Relaxed structures: amorphous Si93Zr7 oxynitride with 75% N

A learned potential made each cell by melting and quenching, and DFT then relaxed it at 0 K.

A cell of the glass, with its volume free (N46O15Si39Zr3), relaxed in r2SCAN+rVV10:
103
Lattice="10.5616 0 0 0 10.5616 0 0 0 10.5616" pbc="T T T"
N 2.801 0.258 0.392
Si 10.501 3.872 0.411
N 2.097 7.982 0.364
Si 9.226 8.642 0.418
N 5.859 10.53 0.421
O 10.487 2.269 0.479
N 5.512 7.537 0.49
Si 9.317 1.154 0.564
N 4.681 2.544 0.904
Si 5.414 4.073 0.853
N 9.887 7.104 0.86
N 7.582 8.893 0.934
O 1.361 4.466 1.018
N 4.113 5.3 0.983
N 9.882 10.137 1.072
O 9.257 4.475 1.258
Si 7.126 10.535 1.549
N 8.005 1.536 1.598
Si 6.575 7.658 1.778
O 6.663 3.989 1.941
Si 2.761 4.909 1.924
Si 9.194 5.988 1.943
Si 2.773 0.061 2.049
Si 2.108 7.875 2.116
N 7.679 6.559 2.406
O 1.281 0.459 2.572
Si 4.437 2.37 2.578
N 3.307 9.034 2.604
Si 0.099 9.972 2.607
O 0.705 8.475 2.719
Si 7.359 2.732 2.777
N 2.044 6.261 2.781
N 3.49 3.762 2.968
N 3.507 1.103 3.102
N 7.079 10.196 3.202
N 5.826 7.819 3.372
N 5.913 2.07 3.478
N 9.859 5.578 3.503
Si 4.439 8.73 3.886
Si 7.284 7.082 4.02
Si 0.893 5.831 4.066
N 9.954 10.328 4.095
N 8.374 3.113 4.191
Si 6.211 0.601 4.332
Si 8.32 9.953 4.351
Si 3.304 3.877 4.643
Si 8.874 4.709 4.643
N 8.349 8.273 4.688
Si 3.408 0.76 4.78
N 1.605 4.371 4.775
O 3.506 7.679 4.769
N 4.81 10.233 4.793
N 7.406 5.621 4.938
N 4.562 4.96 5.209
N 0.527 7.099 5.313
N 7.652 0.656 5.392
Si 0.362 0.156 5.532
N 3.538 2.348 5.459
N 10.474 1.834 5.696
Si 8.685 2.071 5.65
Si 3.979 6.489 5.732
N 2.115 10.512 5.704
Si 9.558 7.929 5.857
Si 0.638 3.44 5.97
Si 6.082 5.401 5.963
N 9.84 4.529 6.076
N 5.472 6.941 6.452
N 10.236 9.435 6.591
Si 1.339 6.862 6.73
N 2.738 6.028 6.807
N 8.732 7.063 7.065
Si 3.248 2.424 7.166
O 3.879 8.858 7.155
N 8.438 2.641 7.273
N 1.756 3.373 7.298
O 6.601 4.583 7.318
Si 2.824 10.126 7.325
Si 5.082 7.925 7.807
N 3.582 0.967 7.913
Si 2.709 4.685 7.939
Zr 8.823 4.985 7.925
N 4.11 3.704 7.978
N 0.684 7.301 8.161
Si 0.138 8.981 8.208
Si 7.774 1.855 8.534
Si 5.699 3.82 8.539
Si 8.085 7.742 8.49
N 6.514 8.563 8.598
N 1.676 9.684 8.593
O 4.395 6.806 8.839
N 6.234 2.252 8.937
O 2.284 5.278 9.341
O 8.051 6.305 9.281
N 9.324 8.79 9.253
O 10.249 4.533 9.474
O 4.248 9.32 9.547
O 8.692 1.05 9.584
N 5.858 4.784 9.919
Zr 4.5 1.133 9.952
Zr 0.882 6.509 10.033
Si 2.631 9.381 10.066
Si 5.849 8.999 10.186
Si 4.85 6.192 10.272

A cell of the glass, with its volume free (N46O15Si39Zr3), relaxed in r2SCAN+rVV10:
103
Lattice="10.507 0 0 0 10.507 0 0 0 10.507" pbc="T T T"
N 6.574 8.39 0.208
Si 6.495 6.611 0.346
N 3.154 10.196 0.309
Si 9.76 10.18 0.295
N 0.164 3.801 0.562
Si 0.815 7.763 0.627
Si 0.366 2.058 0.741
Si 4.638 0.414 0.831
N 9.226 1.279 0.876
N 2.992 4.728 0.867
O 0.61 6.22 0.943
N 9.718 8.448 0.868
O 0.729 0.078 0.994
N 5.01 6.854 1.303
O 4.616 1.965 1.376
Si 1.255 4.783 1.393
O 7.995 3.82 1.519
N 7.689 6.425 1.646
Si 2.095 9.922 1.61
Si 4.186 5.476 1.883
N 1.853 8.267 1.928
Si 5.709 8.348 1.859
O 1.492 2.228 1.965
Si 8.373 2.251 2.009
N 5.046 9.886 2.136
N 5.519 4.381 2.227
Si 8.895 7.559 2.218
Si 7.199 4.964 2.498
N 6.829 1.838 2.578
Si 5.31 2.713 2.836
N 2.594 0.127 3.045
O 3.14 6.032 3.001
N 0.848 4.592 3.066
O 8.574 8.941 3.094
Si 2.386 1.791 3.263
N 9.323 2.38 3.424
Si 2.476 7.468 3.355
N 6.236 8.095 3.551
Si 4.069 9.951 3.563
N 3.853 2.446 3.722
N 9.432 6.557 3.666
Si 0.184 3.215 3.887
N 3.679 8.383 4.09
N 7.341 5.047 4.227
Si 0.34 5.77 4.169
Si 7.543 8.869 4.359
Zr 7.669 1.786 4.611
N 1.407 2.264 4.551
N 1.388 7.048 4.632
Si 5.066 7.539 4.694
O 4.703 0.29 4.794
N 5.86 2.993 4.752
Si 8.284 6.268 4.948
N 5.021 6.007 5.237
N 7.357 10.317 5.178
Si 4.611 1.886 5.264
O 10.367 4.211 5.263
Si 5.979 4.652 5.338
N 7.831 7.769 5.657
Si 1.936 2.72 6.101
O 5.199 8.71 6.129
O 2.46 4.26 6.34
Si 1.519 7.498 6.306
O 3.372 1.944 6.4
N 8.347 2.575 6.396
O 8.714 5.593 6.379
Si 6.339 10.19 6.526
N 5.774 1.313 6.848
Si 9.786 3.286 6.823
O 0.684 8.795 6.897
N 3.044 7.08 7.037
N 0.602 2.151 7.053
N 6.188 4.22 7.052
N 0.784 6.192 7.09
Si 6.957 2.68 7.422
Si 4.581 7.767 7.442
Si 7.58 7.842 7.418
Si 2.334 5.46 7.493
Si 9.735 5.918 7.619
N 6.103 6.944 7.816
N 6.987 9.414 7.934
N 9.792 4.299 8.23
N 9.137 7.449 8.231
N 2.305 0.155 8.253
Si 5.809 5.337 8.311
Si 0.778 0.924 8.379
Zr 4.178 1.264 8.429
Si 10.495 8.623 8.415
O 4.114 5.379 8.597
N 4.353 8.885 8.737
N 1.879 4.589 8.929
N 7.295 2.516 9.015
N 10.07 10.198 9.021
Si 2.755 9.385 9.316
N 4.282 2.952 9.427
Si 0.464 3.749 9.374
Si 5.979 9.375 9.408
N 0.791 2.061 9.601
N 1.375 8.264 9.568
Si 3.344 4.325 9.724
N 5.604 0.444 9.95
N 6.412 5.201 9.897
Zr 6.271 3.025 10.484

A cell of the glass, with its volume free (N44O16Si38Zr3), relaxed in r2SCAN+rVV10:
101
Lattice="10.4898 0 0 0 10.4898 0 0 0 10.4898" pbc="T T T"
N 10.413 2.673 0.026
Si 1.013 6.228 0.221
Si 1.49 9.248 0.237
Si 9.917 4.307 0.33
Si 3.752 1.824 0.438
N 5.666 5.257 0.485
N 4.508 0.291 0.675
N 2.675 6.204 0.714
Si 7.315 5.701 0.822
N 0.468 10.464 0.768
N 5.138 2.608 1.017
Si 3.56 7.646 1.036
N 8.335 4.307 1.087
Si 0.693 1.646 1.188
Zr 6.471 0.79 1.263
N 2.346 2.148 1.446
O 2.532 8.855 1.436
N 0.273 5.248 1.468
N 8.419 9.702 1.565
Si 5.237 4.117 1.719
O 7.697 6.975 1.861
Si 10.019 10.138 2.208
Si 3.121 5.867 2.38
N 4.323 7.133 2.505
N 7.421 2.01 2.621
Si 7.913 3.609 2.617
N 3.751 4.315 2.618
N 10.361 1.312 2.719
O 6.469 4.414 2.795
Si 2.659 3.017 2.887
Si 0.642 5.235 3.109
N 1.827 6.452 3.248
Zr 7.987 8.444 3.161
N 10.225 8.753 3.241
O 1.301 3.755 3.475
N 6.474 10.109 3.487
N 9.117 3.605 3.944
Si 7.097 1.189 4.027
O 3.016 1.954 4.091
Si 0.745 7.564 4.052
Si 4.452 7.603 4.131
Si 9.915 2.009 4.235
N 10.25 6.095 4.301
N 3.896 9.247 4.549
O 7.757 5.803 4.627
O 6.064 7.575 4.555
Si 5.277 10.26 4.72
N 8.615 0.918 4.823
N 5.637 1.492 4.969
Si 9.164 5.02 4.984
O 3.825 6.448 5.131
N 1.664 8.058 5.434
N 0.684 1.787 5.486
Si 7.253 7.025 5.538
Si 2.476 1.956 5.618
N 8.319 8.377 5.601
Si 8.586 10.118 5.94
Si 2.874 9.171 5.979
O 6.77 3.585 6.168
Si 2.627 6.817 6.224
O 5.685 9.724 6.2
Si 5.459 2.529 6.364
N 10.136 9.699 6.51
N 2.429 0.298 6.632
N 3.632 2.877 6.57
N 9.398 4.678 6.643
Si 0.603 0.543 6.693
O 1.873 5.579 6.887
O 7.461 6.355 6.983
Si 9.491 8.19 7.108
O 7.756 0.064 7.25
N 3.412 8.017 7.224
Si 7.971 3.964 7.328
O 10.406 6.925 7.353
Si 6.16 0.024 7.544
Si 0.373 5.228 7.691
N 5.914 1.692 7.816
N 1.163 3.568 8.012
N 8.773 2.66 8.193
Si 2.915 3.375 8.164
N 0.602 0.982 8.332
N 8.395 8.366 8.433
N 5.634 6.585 8.467
Si 7.328 6.999 8.503
Si 4.618 7.915 8.466
Si 2.257 0.684 8.569
N 5.316 9.55 8.617
N 6.8 4.063 8.716
Si 10.433 2.506 8.76
O 3.946 4.489 8.81
Si 7.175 2.346 8.881
N 3.138 1.976 9.231
Si 5.444 5.035 9.241
N 0.088 5.328 9.502
N 2.539 9.825 9.475
Si 4.236 9.736 9.941
N 7.932 6.473 9.956
O 7.343 1.279 10.064
N 4.357 8.072 10.175
N 0.503 7.87 10.46
Zr 8.95 8.226 10.456

A cell of the glass, with its volume free (N46O15Si39Zr3), relaxed in r2SCAN+rVV10:
103
Lattice="10.6456 0 0 0 10.6456 0 0 0 10.6456" pbc="T T T"
N 5.09 5.652 0.043
Si 2.212 0.149 0.12
N 9.73 5.767 0.251
Si 3.829 8.79 0.313
N 7.451 4.156 0.382
O 5.864 0.29 0.478
Zr 6.964 2.093 0.48
Si 9.787 7.486 0.513
O 0.493 8.371 0.631
N 2.89 7.406 0.656
O 2.78 4.134 0.926
N 5.29 8.392 1.116
Si 3.256 2.637 1.285
N 10.086 2.923 1.386
Si 8.393 5.189 1.351
Si 5.584 6.595 1.357
N 7.282 6.533 1.631
Si 1.775 8.271 1.61
Si 6.213 9.796 1.574
N 2.556 9.89 1.637
O 7.737 9.24 1.73
O 4.627 2.35 2.173
N 2.061 1.92 2.317
N 9.521 7.494 2.379
N 7.52 1.827 2.521
Si 7.877 7.831 2.542
Si 8.914 2.716 2.622
Si 0.653 2.765 2.633
O 4.978 5.965 2.794
Si 2.288 0.361 3.005
N 8.769 4.445 3.017
N 1.519 7.724 3.192
N 6.019 10.345 3.249
N 10.126 1.867 3.495
N 0.92 4.169 3.609
O 0.937 10.334 3.577
Si 10.565 7.448 3.721
Si 4.366 2.272 3.847
O 4.193 8.288 3.843
Si 6.974 1.05 3.915
N 6.927 7.897 4.072
N 3.457 0.775 4.217
N 3.72 3.833 4.16
Si 4.367 5.431 4.19
Si 9.994 4.539 4.292
Si 5.577 9.065 4.274
Si 2.741 7.801 4.456
N 5.844 2.118 4.719
Si 2.199 4.469 4.713
N 2.878 6.106 4.766
N 10.274 6.129 4.86
Si 9.82 1.628 5.09
N 10.199 8.537 5.058
Si 0.749 9.788 5.122
N 8.225 0.869 5.163
Si 6.796 6.636 5.168
N 2.365 9.19 5.511
N 9.798 3.341 5.578
N 5.447 5.772 5.553
Si 3.617 10.495 5.733
N 0.324 0.599 5.875
N 5.219 9.612 5.862
Si 9.619 7.204 6.048
N 8.017 6.385 6.228
N 2.008 3.839 6.32
Si 6.091 2.52 6.366
O 7.481 3.553 6.721
Si 8.082 0.599 6.888
O 4.941 3.549 6.863
N 3.639 1.061 6.955
Si 9.165 3.243 7.132
Si 2.619 2.414 7.175
N 6.467 1.099 7.272
Si 5.005 5.177 7.257
Si 6.179 9.932 7.282
N 7.903 9.594 7.431
Si 7.764 5.217 7.501
Si 0.077 0.583 7.58
N 9.287 1.612 7.574
O 9.759 7.445 7.627
Si 2.234 4.791 7.807
O 1.362 1.536 7.995
N 3.625 5.762 7.962
N 9.192 4.621 8.158
N 10.566 9.828 8.325
N 6.352 5.33 8.353
Si 9.284 8.84 8.425
N 2.757 3.319 8.648
O 5.426 9.732 8.647
N 1.195 5.578 8.909
Zr 4.647 0.94 9.112
Si 10.39 4.879 9.47
Si 1.633 2.336 9.554
N 0.154 3.221 9.637
N 5.597 2.818 9.724
N 3.279 9.873 9.802
O 8.94 8.23 9.947
Si 6.109 4.466 9.959
Zr 3.04 5.649 10.23
O 8.628 1.401 10.318
N 0.769 0.941 10.431
N 3.104 1.65 10.542
Si 10.097 1.986 10.626

A cell of the glass, with its volume free (N46O15Si39Zr3), relaxed in r2SCAN+rVV10:
103
Lattice="10.6562 0 0 0 10.6562 0 0 0 10.6562" pbc="T T T"
O 2.808 9.156 0.018
Si 10.631 3.683 0.312
Si 0.411 1.256 0.42
Si 9.824 9.062 0.405
N 6.994 6 0.488
O 0.58 5.103 0.724
Si 3.732 5.726 0.695
N 0.267 7.826 0.804
N 6.329 8.816 0.844
Si 5.511 10.353 0.839
N 6.87 3.538 1.137
N 9.961 2.398 1.188
O 2.54 6.64 1.243
O 1.361 0.308 1.407
Si 2.564 9.792 1.511
N 6.69 0.458 1.775
Si 6.406 5.068 1.834
N 9.148 9.603 1.928
N 4.065 10.515 1.863
N 4.738 5.389 2.029
Si 1.257 7.261 2.014
Si 6.621 2.097 2.244
Si 7.417 9.486 2.22
Si 9.473 2.712 2.799
N 1.83 8.808 2.766
N 5.042 2.274 3.145
N 7.956 2.12 3.315
Zr 0.021 10.288 3.274
Si 4.266 0.712 3.372
N 1.064 6.314 3.408
N 0.102 1.804 3.507
N 9.415 4.336 3.526
N 6.768 5.47 3.463
N 7.002 8.718 3.623
Si 5.057 5.901 3.676
O 2.734 0.792 4.094
N 4.519 7.432 4.19
Si 10.608 5.408 4.277
Si 8.127 5.28 4.489
Si 5.592 8.787 4.452
Zr 2.384 7.559 4.566
N 5.122 10.52 4.581
Si 4.947 3.062 4.707
N 4.442 4.734 4.789
Si 0.202 2.694 4.926
N 9.334 6.448 4.85
Si 7.853 1.863 5.003
N 9.944 9.429 4.952
O 6.427 2.624 5.345
N 0.634 4.304 5.49
O 2.914 9.082 5.616
N 7.646 0.301 5.711
Si 2.639 1.203 5.716
N 9.322 2.288 5.661
Si 9.844 7.812 5.733
N 3.877 2.329 5.852
O 7.578 4.822 5.999
Si 6.016 0.115 6.066
N 1.093 1.727 6.065
N 0.834 7.559 6.131
Si 8.956 10.004 6.255
Si 4.263 5.279 6.432
N 5.553 9.078 6.399
O 2.859 6.135 6.658
Si 10.29 1.675 6.931
N 5.563 6.326 6.87
N 8.682 8.411 6.92
Si 3.774 9.503 6.872
O 3.081 0.296 7.058
Si 0.603 4.251 7.28
Si 6.523 4.908 7.274
N 5.026 4.034 7.367
Si 1.465 6.749 7.43
N 9.854 0.193 7.505
N 5.691 1.091 7.496
Si 4.536 2.391 7.467
Si 5.517 7.806 7.644
N 10.185 3.062 7.93
O 2.05 3.912 8.011
N 0.222 5.733 7.982
N 4.024 8.532 8.228
Si 8.096 8.458 8.555
Si 8.729 3.343 8.739
N 7.364 4.422 8.664
N 7.679 10.084 8.834
Si 6.615 0.751 8.915
O 3.696 2.278 8.884
N 6.652 7.633 8.88
Si 9.082 0.377 9.024
O 1.874 7.29 8.997
N 8.064 1.807 9.122
Si 2.566 3.301 9.452
Si 3.268 7.978 9.646
N 9.179 8.075 9.782
Zr 10.455 6.41 9.951
O 5.465 0.487 10.06
N 9.247 4.317 10.125
N 10.199 0.004 10.266
N 1.208 2.599 10.287
N 4.459 6.913 10.304
O 3.249 4.442 10.434
Si 7.526 4.543 10.424
Si 6.142 7.401 10.526

A cell of the glass, with its volume free (N46O15Si39Zr3), relaxed in r2SCAN+rVV10:
103
Lattice="10.7165 0 0 0 10.7165 0 0 0 10.7165" pbc="T T T"
Si 10.589 1.471 0.117
N 6.182 5.555 0.127
N 9.123 0.625 0.17
O 1.425 8.94 0.25
N 10.532 3.138 0.743
N 3.725 8.307 0.66
N 6.842 2.014 0.848
O 8.974 5.627 0.926
Si 5.678 0.739 0.968
O 0.842 0.653 1.129
N 4.44 3.579 1.315
N 1.931 4.838 1.285
Si 7.437 6.078 1.256
Si 8.13 1.067 1.472
N 6.794 7.679 1.487
Si 5.364 4.913 1.564
Si 2.385 8.878 1.624
O 7.002 10.458 1.599
Si 4.978 7.729 1.685
Si 1.129 3.535 1.948
N 4.312 6.19 2.029
N 2.317 2.288 2.338
N 4.783 0.974 2.372
Si 2.637 5.941 2.364
N 6.78 5.089 2.505
N 1.882 7.478 2.471
Si 6.958 9.027 2.521
Si 1.599 0.765 2.59
Si 4.003 2.514 2.564
N 2.688 10.145 2.73
O 10.697 9.258 2.836
N 8.999 1.228 2.903
N 5.251 8.963 2.912
Si 4.32 10.341 3.357
N 0.328 3.641 3.529
O 10.122 6.778 3.492
Si 0.597 7.89 3.455
N 8.248 9.272 3.538
Si 9.76 10.436 3.544
N 0.492 0.811 3.893
Si 10.17 2.192 3.918
N 2.583 5.231 3.896
Si 6.827 4.997 4.192
N 4.417 2.848 4.281
O 7.535 3.563 4.445
Si 3.867 4.481 4.825
Si 1.238 4.557 4.77
Si 9.51 6.342 4.938
N 7.859 6.126 4.972
O 1.152 8.097 4.982
N 4.719 10.715 5.04
N 5.364 5.293 5.091
Si 8.362 9.029 5.208
O 9.523 10.236 5.248
Si 5.039 1.718 5.519
N 9.586 2.249 5.508
O 10.67 5.33 5.502
Si 8.042 2.85 5.792
O 9.513 7.868 5.808
N 6.789 1.662 6.022
N 2.531 4.167 5.957
N 6.916 8.827 5.973
Si 5.349 9.497 6.185
Zr 6.352 6.736 6.387
N 4.544 8.021 6.522
Si 0.503 8.247 6.465
Zr 10.426 0.808 6.765
O 1.505 1.982 7.033
N 4.279 2.111 7.036
N 1.013 9.799 7.048
Si 2.847 3.038 7.12
O 8.267 3.816 7.09
Si 7.177 0.73 7.388
N 0.522 7.088 7.571
N 8.758 10.7 7.647
N 5.656 10.494 7.723
Si 4.195 7.564 8.121
Si 2.242 9.909 8.15
N 7.221 5.954 8.202
Si 8.378 4.72 8.434
Si 4.624 1.172 8.677
Si 1.677 1.839 8.737
N 4.348 5.911 8.698
N 2.918 8.514 8.692
N 2.895 0.602 8.789
N 2.476 3.341 8.839
N 7.361 1.457 8.899
Si 0.547 6.176 8.864
N 5.605 7.989 9.091
N 0.176 1.372 9.169
N 9.996 5.098 9.16
Si 5.957 6.286 9.324
Si 6.017 9.595 9.312
Si 8.458 0.216 9.366
O 5.207 2.655 9.443
O 7.591 9.578 9.714
N 8.069 3.785 9.858
N 1.847 6.337 9.906
Si 6.818 2.628 9.968
N 5.172 0.112 10.181
Zr 3.229 4.652 10.204
Si 2.462 7.893 10.206
Si 9.49 4.349 10.685
